Relaxed structures from a DFT study of CCCC adsorbed on Si-terminated C54-TiSi2(111)

They can include metastable forms and reference structures, such as a clean host or a free molecule. Learned potentials proposed many of the starting structures, and made any amorphous part.

A slab (C4Si48Ti24), relaxed in rev-vdW-DF2 with the first 30 atoms held:
76
Lattice="11.8869 0 0 -3.2621 11.4608 0 0 0 20" pbc="T T F"
Si 0.07 2.651 6
Si 6.014 2.651 6
Si 2.945 6.471 6
Si 8.889 6.471 6
Si -0.123 10.292 6
Si 5.82 10.292 6
Si 3.042 1.896 6.934
Si 8.986 1.896 6.934
Si -0.026 5.716 6.934
Si 5.917 5.716 6.934
Si 2.849 9.536 6.934
Si 8.792 9.536 6.934
Ti 5.072 0.384 7.256
Ti 11.016 0.384 7.256
Ti 2.004 4.204 7.256
Ti 7.947 4.204 7.256
Ti -1.065 8.024 7.256
Ti 4.879 8.024 7.256
Ti -0.968 3.448 8.19
Ti 4.975 3.448 8.19
Ti 1.907 7.269 8.19
Ti 7.85 7.269 8.19
Ti -1.162 11.089 8.19
Ti 4.782 11.089 8.19
Si 1.062 1.936 8.512
Si 7.005 1.936 8.512
Si 3.937 5.757 8.512
Si 9.88 5.757 8.512
Si 0.868 9.577 8.512
Si 6.812 9.577 8.512
Si 6.823 5.063 9.402
Si -2.127 8.849 9.431
Si 3.992 1.206 9.473
Si 9.951 1.215 9.468
Si 0.939 5.028 9.467
Si 3.788 8.837 9.458
Si 2.919 3.449 9.727
Si 8.858 3.431 9.71
Si 5.813 7.312 9.713
Si 2.717 11.088 9.72
Si 8.681 11.115 9.741
Si -0.157 7.27 9.753
Si -0.029 2.675 10.501
Si 5.861 2.661 10.592
Si 2.848 6.514 10.557
Si 8.744 6.479 10.596
Si -0.267 10.324 10.558
Si 5.712 10.352 10.553
Ti 7.753 8.881 10.98
Ti 7.935 1.169 11.089
Ti -1.058 4.975 11.147
Ti 1.787 8.794 11.144
Ti 1.992 1.177 11.168
Ti 4.841 4.962 11.153
Ti 7.637 4.346 11.731
Ti 4.973 0.365 11.933
Ti 10.851 0.506 11.922
Ti 1.907 4.258 11.897
Ti -1.309 8.016 11.929
Ti 5.002 7.864 12.009
Si 3.949 2.718 12.247
Si 0.729 6.564 12.249
Si 3.721 10.242 12.171
Si -2.358 10.38 12.263
Si 9.426 2.737 12.676
C 5.977 5.98 12.746
Si 7.566 7.082 12.665
Si -0.039 2.83 12.834
Si 3.013 6.494 12.937
Si -0.027 10.201 12.919
Si 6.071 10.166 12.921
Si 6.446 2.084 13.053
C 6.042 4.71 13.205
Si 9.324 5.606 13.34
C 6.978 3.758 13.718
C 8.429 4.012 13.744

A slab (C4Si48Ti24), relaxed in rev-vdW-DF2 with the first 30 atoms held:
76
Lattice="11.8869 0 0 -3.2621 11.4608 0 0 0 20" pbc="T T F"
Si 0.07 2.651 6
Si 6.014 2.651 6
Si 2.945 6.471 6
Si 8.889 6.471 6
Si -0.123 10.292 6
Si 5.82 10.292 6
Si 3.042 1.896 6.934
Si 8.986 1.896 6.934
Si -0.026 5.716 6.934
Si 5.917 5.716 6.934
Si 2.849 9.536 6.934
Si 8.792 9.536 6.934
Ti 5.072 0.384 7.256
Ti 11.016 0.384 7.256
Ti 2.004 4.204 7.256
Ti 7.947 4.204 7.256
Ti -1.065 8.024 7.256
Ti 4.879 8.024 7.256
Ti -0.968 3.448 8.19
Ti 4.975 3.448 8.19
Ti 1.907 7.269 8.19
Ti 7.85 7.269 8.19
Ti -1.162 11.089 8.19
Ti 4.782 11.089 8.19
Si 1.062 1.936 8.512
Si 7.005 1.936 8.512
Si 3.937 5.757 8.512
Si 9.88 5.757 8.512
Si 0.868 9.577 8.512
Si 6.812 9.577 8.512
Si 9.95 1.2 9.435
Si 0.921 5.043 9.426
Si 3.796 8.852 9.45
Si 4.009 1.212 9.483
Si 6.881 5.01 9.452
Si -2.146 8.834 9.458
Si 2.925 3.455 9.706
Si 8.888 3.452 9.731
Si -0.149 7.276 9.712
Si 5.773 7.256 9.697
Si 8.673 11.069 9.716
Si 2.725 11.107 9.77
Si 2.818 6.538 10.535
Si -0.295 10.272 10.545
Si 5.672 10.349 10.546
Si -0.04 2.739 10.639
Si 5.94 2.7 10.577
Si 8.757 6.517 10.555
Ti 7.657 8.787 11.032
Ti 7.997 1.192 11.135
Ti -1.09 5.012 11.055
Ti 4.876 5.04 11.099
Ti 1.969 1.198 11.165
Ti 1.816 8.867 11.187
Ti 10.921 0.356 11.87
Ti 7.893 4.234 11.902
Ti 1.927 4.261 11.879
Ti -1.209 8.029 11.892
Ti 4.775 8.087 11.882
Ti 4.912 0.514 11.953
Si 10.018 2.776 12.246
Si 0.753 6.508 12.222
Si 6.742 6.538 12.239
Si 3.654 10.417 12.259
Si 4.1 2.93 12.351
Si -2.616 9.954 12.51
Si 9.098 6.337 12.921
Si 3.077 6.49 12.898
Si 0.052 9.929 12.926
Si 6.012 10.195 12.909
Si 6.404 2.502 12.976
C 2.226 2.588 13.041
C 1.021 0.238 13.096
C 3.111 1.448 13.101
C 2.481 0.181 13.183
Si 0.402 2.054 13.311

A slab (C4Si48Ti24), relaxed in rev-vdW-DF2 with the first 30 atoms held:
76
Lattice="11.8869 0 0 -3.2621 11.4608 0 0 0 20" pbc="T T F"
Si 0.07 2.651 6
Si 6.014 2.651 6
Si 2.945 6.471 6
Si 8.889 6.471 6
Si -0.123 10.292 6
Si 5.82 10.292 6
Si 3.042 1.896 6.934
Si 8.986 1.896 6.934
Si -0.026 5.716 6.934
Si 5.917 5.716 6.934
Si 2.849 9.536 6.934
Si 8.792 9.536 6.934
Ti 5.072 0.384 7.256
Ti 11.016 0.384 7.256
Ti 2.004 4.204 7.256
Ti 7.947 4.204 7.256
Ti -1.065 8.024 7.256
Ti 4.879 8.024 7.256
Ti -0.968 3.448 8.19
Ti 4.975 3.448 8.19
Ti 1.907 7.269 8.19
Ti 7.85 7.269 8.19
Ti -1.162 11.089 8.19
Ti 4.782 11.089 8.19
Si 1.062 1.936 8.512
Si 7.005 1.936 8.512
Si 3.937 5.757 8.512
Si 9.88 5.757 8.512
Si 0.868 9.577 8.512
Si 6.812 9.577 8.512
Si 6.865 5.063 9.414
Si 3.778 8.868 9.44
Si 3.992 1.2 9.492
Si 9.976 1.195 9.456
Si 0.943 5.014 9.459
Si -2.149 8.834 9.476
Si 8.866 3.411 9.668
Si 5.782 7.29 9.708
Si 2.713 11.11 9.748
Si 8.692 11.089 9.746
Si 2.955 3.457 9.754
Si -0.166 7.258 9.753
Si -0.014 2.679 10.498
Si 2.81 6.53 10.545
Si -0.266 10.34 10.531
Si 5.707 10.32 10.525
Si 5.865 2.673 10.581
Si 8.728 6.486 10.645
Ti 7.955 1.163 11.053
Ti -1.054 4.947 11.127
Ti 4.88 5.043 11.062
Ti 1.783 8.834 11.129
Ti 7.734 8.827 11.145
Ti 1.979 1.182 11.175
Ti 7.737 4.231 11.747
Ti 4.712 8.112 11.842
Ti 10.881 0.452 11.89
Ti 1.911 4.255 11.889
Ti 5.017 0.54 11.982
Ti -1.238 8.002 11.97
Si 0.784 6.536 12.245
Si 3.605 10.378 12.244
Si -2.32 10.361 12.275
Si 4.16 3.036 12.407
Si 6.603 6.679 12.473
Si 9.631 2.629 12.596
Si 0.141 2.673 12.844
Si 3.147 6.412 12.902
Si 0.025 10.274 12.875
Si 5.927 10.29 12.887
C 5.862 4.067 12.961
Si 9.248 6.045 13.076
Si 6.717 2.363 13.26
C 6.707 5.12 13.51
C 8.327 3.289 13.762
C 8.073 4.7 13.842

A slab (C4Si48Ti24), relaxed in rev-vdW-DF2 with the first 30 atoms held:
76
Lattice="11.8869 0 0 -3.2621 11.4608 0 0 0 20" pbc="T T F"
Si 0.07 2.651 6
Si 6.014 2.651 6
Si 2.945 6.471 6
Si 8.889 6.471 6
Si -0.123 10.292 6
Si 5.82 10.292 6
Si 3.042 1.896 6.934
Si 8.986 1.896 6.934
Si -0.026 5.716 6.934
Si 5.917 5.716 6.934
Si 2.849 9.536 6.934
Si 8.792 9.536 6.934
Ti 5.072 0.384 7.256
Ti 11.016 0.384 7.256
Ti 2.004 4.204 7.256
Ti 7.947 4.204 7.256
Ti -1.065 8.024 7.256
Ti 4.879 8.024 7.256
Ti -0.968 3.448 8.19
Ti 4.975 3.448 8.19
Ti 1.907 7.269 8.19
Ti 7.85 7.269 8.19
Ti -1.162 11.089 8.19
Ti 4.782 11.089 8.19
Si 1.062 1.936 8.512
Si 7.005 1.936 8.512
Si 3.937 5.757 8.512
Si 9.88 5.757 8.512
Si 0.868 9.577 8.512
Si 6.812 9.577 8.512
Si 3.984 1.222 9.443
Si 0.916 5.024 9.447
Si 3.816 8.858 9.4
Si 9.941 1.198 9.469
Si 6.88 5.031 9.462
Si -2.113 8.862 9.458
Si 8.863 3.447 9.726
Si 2.912 3.461 9.713
Si -0.147 7.27 9.712
Si 5.791 7.268 9.699
Si 2.686 11.114 9.685
Si 8.683 11.086 9.738
Si -0.064 2.7 10.543
Si 5.878 2.705 10.53
Si 8.791 6.544 10.549
Si 2.81 6.456 10.573
Si 5.723 10.337 10.623
Si -0.221 10.383 10.643
Ti 1.84 8.801 11.03
Ti 1.957 1.197 11.061
Ti 7.93 1.208 11.134
Ti -1.105 4.982 11.106
Ti 4.89 5.027 11.181
Ti 7.793 8.835 11.151
Ti 4.905 0.434 11.897
Ti 10.953 0.38 11.931
Ti 1.883 4.252 11.903
Ti 7.845 4.26 11.903
Ti 4.684 8.034 11.873
Ti -1.095 8.062 11.93
Si 3.659 10.486 12.115
Si 3.816 2.703 12.226
Si 0.731 6.424 12.215
Si 6.755 6.584 12.211
Si 9.798 2.696 12.259
Si -2.081 10.382 12.267
Si 0.259 2.568 12.899
Si 6.152 2.607 12.885
Si 9.067 6.437 12.917
Si 3.182 6.15 13.031
C 1.044 8.167 13.029
Si 0.332 9.959 13.09
Si 6.209 10.094 13.087
C 2.477 8.039 13.269
C 3.411 9.104 13.497
C 4.756 9.199 13.692

A slab (C4Si48Ti24), relaxed in rev-vdW-DF2 with the first 30 atoms held:
76
Lattice="11.8869 0 0 -3.2621 11.4608 0 0 0 20" pbc="T T F"
Si 0.07 2.651 6
Si 6.014 2.651 6
Si 2.945 6.471 6
Si 8.889 6.471 6
Si -0.123 10.292 6
Si 5.82 10.292 6
Si 3.042 1.896 6.934
Si 8.986 1.896 6.934
Si -0.026 5.716 6.934
Si 5.917 5.716 6.934
Si 2.849 9.536 6.934
Si 8.792 9.536 6.934
Ti 5.072 0.384 7.256
Ti 11.016 0.384 7.256
Ti 2.004 4.204 7.256
Ti 7.947 4.204 7.256
Ti -1.065 8.024 7.256
Ti 4.879 8.024 7.256
Ti -0.968 3.448 8.19
Ti 4.975 3.448 8.19
Ti 1.907 7.269 8.19
Ti 7.85 7.269 8.19
Ti -1.162 11.089 8.19
Ti 4.782 11.089 8.19
Si 1.062 1.936 8.512
Si 7.005 1.936 8.512
Si 3.937 5.757 8.512
Si 9.88 5.757 8.512
Si 0.868 9.577 8.512
Si 6.812 9.577 8.512
Si 4.009 1.203 9.449
Si 9.947 1.206 9.447
Si 6.868 5.032 9.443
Si -2.144 8.846 9.446
Si 0.909 5.028 9.454
Si 3.799 8.83 9.458
Si 2.911 3.436 9.718
Si 8.858 3.452 9.71
Si -0.134 7.278 9.746
Si 5.79 7.274 9.703
Si 2.726 11.075 9.723
Si 8.661 11.094 9.697
Si 5.882 2.684 10.539
Si 2.829 6.503 10.503
Si -0.225 10.325 10.539
Si 5.671 10.337 10.536
Si -0.056 2.687 10.637
Si 8.794 6.576 10.639
Ti 7.695 8.841 11.045
Ti 2.005 1.158 11.099
Ti 7.912 1.164 11.085
Ti -1.092 5.031 11.14
Ti 4.87 4.985 11.13
Ti 1.804 8.82 11.132
Ti 4.954 0.412 11.891
Ti 10.939 0.385 11.905
Ti 7.833 4.232 11.916
Ti -1.174 8.065 11.879
Ti 4.798 8.073 11.879
Ti 1.822 4.189 11.969
Si 9.791 2.537 12.213
Si 3.837 2.695 12.216
Si 6.805 6.565 12.162
Si -2.278 10.298 12.161
Si 3.66 10.362 12.254
Si 0.753 6.606 12.721
Si 3.117 6.436 12.836
Si 6.163 2.576 12.905
Si 0.043 10.228 12.907
Si 6.01 10.22 12.892
C 9.606 4.192 13.045
Si 0.478 2.123 13.136
Si 9.2 6.274 13.083
C -1.293 5.039 13.488
C 0.134 4.984 13.527
C 0.849 3.787 13.694
